Relaxed surfaces of CuAu (Imma)

Miller indices refer to the conventional cell with roughly a = 3.7 Å, b = 4.0 Å, c = 40.5 Å. A slab's termination, or an adsorbate's site, needn't be the most stable one. Unless it was free, the lattice is the bulk crystal's, which may come from another functional.

A (1 1 10) slab (40 Au and 40 Cu atoms), relaxed in RPBE with the first 40 atoms held:
80
Lattice="5.5184 0 0 -1.2033 24.6293 0 0 0 21.1238" pbc="T T F"
Au 0.147 0.141 5.833
Au -0.068 5.095 5.809
Au 3.928 7.563 5.787
Au 2.42 10.021 5.775
Au 0.917 12.476 5.771
Au -0.581 14.931 5.772
Au 3.434 17.386 5.772
Au 1.937 19.844 5.77
Au 0.409 22.3 5.782
Au 1.54 2.644 5.851
Cu 2.938 0.247 5.993
Cu 4.265 2.615 6.023
Cu 2.709 5.115 6.021
Cu 1.182 7.573 6.02
Cu -0.327 10.029 6.014
Cu 3.688 12.485 6.011
Cu 2.191 14.936 6.008
Cu 0.691 17.393 6.004
Cu -0.814 19.849 5.986
Cu 3.227 22.312 5.969
Cu 0.198 3.582 8.047
Cu 4.21 6.051 8.026
Cu 2.704 8.511 8.015
Cu 1.202 10.968 8.01
Cu -0.297 13.42 8.009
Cu 3.719 15.874 8.009
Cu 2.213 18.34 8.012
Cu 0.704 20.767 8.007
Cu 1.678 1.04 8.109
Au 1.897 23.21 8.129
Cu -0.875 23.328 8.115
Au 4.463 1.145 8.319
Au 2.957 3.601 8.299
Au 1.455 6.065 8.305
Au -0.049 8.521 8.301
Au 3.968 10.973 8.299
Au 2.472 13.425 8.298
Au 0.973 15.877 8.293
Au -0.534 18.327 8.282
Au 3.493 20.797 8.275
Au 0.903 2.35 10.338
Au 4.95 4.84 10.337
Au 3.446 7.291 10.325
Au 1.953 9.747 10.322
Au 0.459 12.2 10.319
Au 4.479 14.653 10.318
Au 2.97 17.105 10.306
Au 1.464 19.576 10.325
Au -0.135 21.999 10.28
Cu 2.638 22.096 10.524
Cu 4.039 24.404 10.513
Au 1.312 24.578 10.51
Cu 3.665 2.387 10.611
Cu 2.177 4.799 10.61
Cu 0.677 7.279 10.612
Cu 4.699 9.737 10.613
Cu 3.204 12.193 10.614
Cu 1.703 14.648 10.611
Cu 0.198 17.108 10.603
Cu 4.197 19.55 10.585
Cu 0.649 3.874 12.614
Cu 4.661 6.356 12.614
Cu 3.163 8.8 12.609
Cu 1.664 11.258 12.608
Cu 0.162 13.712 12.605
Cu 4.173 16.177 12.598
Cu 2.665 18.627 12.592
Cu 1.13 21.168 12.56
Cu 2.127 1.482 12.675
Cu 2.532 23.51 12.678
Au 4.883 1.382 12.797
Au 1.889 6.334 12.844
Au 0.394 8.796 12.849
Au 2.91 13.707 12.849
Au 1.403 16.164 12.845
Au -0.103 18.636 12.826
Au 3.821 21.083 12.786
Au -0.227 23.595 12.834
Au 3.402 3.888 12.856
Au 4.412 11.251 12.852
